Relaxed surfaces of GdAlF6 (Fm-3m)

Miller indices refer to the conventional cell with roughly a = 8.1 Å. A slab's termination, or an adsorbate's site, needn't be the most stable one. Unless it was free, the lattice is the bulk crystal's, which may come from another functional.

A (100) slab (3 Al, 18 F and 3 Gd atoms, net moment 21 μB), relaxed in r2SCAN:
24
Lattice="5.6897 0 0 0 5.6897 0 0 0 27.8623" pbc="T T F"
F 0 0 7.704
Gd 0 0 9.705
F 1.615 1.615 9.742
F 4.075 1.615 9.742
F 1.615 4.075 9.742
F 4.075 4.075 9.742
Al 2.845 2.845 10.006
F 2.845 2.845 11.732
F 0 0 12.108
Al 0 0 13.931
F 1.283 1.283 13.931
F 4.407 1.283 13.931
Gd 2.845 2.845 13.931
F 1.283 4.407 13.931
F 4.407 4.407 13.931
F 0 0 15.754
F 2.845 2.845 16.13
Al 2.845 2.845 17.856
F 1.615 1.615 18.12
F 4.075 1.615 18.12
F 1.615 4.075 18.12
F 4.075 4.075 18.12
Gd 0 0 18.158
F 0 0 20.158

A (100) slab (3 Al, 18 F and 3 Gd atoms, net moment 21 μB), relaxed in r2SCAN:
24
Lattice="5.6897 0 0 0 5.6897 0 0 0 27.0371" pbc="T T F"
F 0 0 7.747
Al 0 0 9.438
F 1.301 1.301 9.546
F 4.389 1.301 9.546
F 1.301 4.389 9.546
F 4.389 4.389 9.546
Gd 2.845 2.845 9.575
F 0 0 11.294
F 2.845 2.845 11.715
Gd 0 0 13.519
F 1.573 1.573 13.519
F 4.117 1.573 13.519
Al 2.845 2.845 13.519
F 1.573 4.117 13.519
F 4.117 4.117 13.519
F 2.845 2.845 15.322
F 0 0 15.743
F 1.301 1.301 17.491
F 4.389 1.301 17.491
Gd 2.845 2.845 17.462
F 1.301 4.389 17.491
F 4.389 4.389 17.491
Al 0 0 17.599
F 0 0 19.291

A (111) slab (6 Al, 36 F and 6 Gd atoms, net moment 42 μB), relaxed in r2SCAN with the first 22 atoms held:
48
Lattice="5.6897 0 0 0 9.8549 0 0 0 29.3169" pbc="T T F"
F 1.568 0.905 12.336
F 4.121 0.905 12.336
F 2.845 3.117 12.336
F 1.277 5.833 12.336
F 4.413 5.833 12.336
F 0 8.044 12.336
Al 2.845 1.642 13.378
Al 0 6.57 13.378
F 2.845 0.168 14.42
F 1.568 2.379 14.42
F 4.121 2.379 14.42
F 0 5.096 14.42
F 1.277 7.307 14.42
F 4.413 7.307 14.42
Gd 0 3.285 15.701
Gd 2.845 8.212 15.701
F 0 1.474 16.981
F 1.568 4.19 16.981
F 4.121 4.19 16.981
F 2.845 6.401 16.981
F 1.277 9.118 16.981
F 4.413 9.118 16.981
F 0.093 3.25 7.326
F 2.573 8.319 7.601
Al 5.637 3.26 8.94
Al 2.424 8.393 9.232
F 1.771 0.21 9.56
F 4.402 4.251 9.587
F 5.246 1.803 9.71
F 2.929 6.686 9.723
F 1.328 3.852 9.769
F 0.872 7.926 9.933
F 3.882 8.92 10.065
Gd 0.024 9.793 10.997
Gd 2.842 4.975 11.076
Al 5.664 0.007 18.022
Al 2.903 4.922 18.055
F 4.418 5.557 18.895
F 4.423 0.895 18.994
F 1.175 0.749 19.103
F 2.795 3.471 19.114
F 5.461 8.437 19.128
F 2.076 5.956 19.298
Gd 3.835 7.245 20.187
Gd 2.821 1.551 20.308
F 2.935 9.199 20.711
F 4.633 6.643 21.911
F 2.984 2.233 22.191
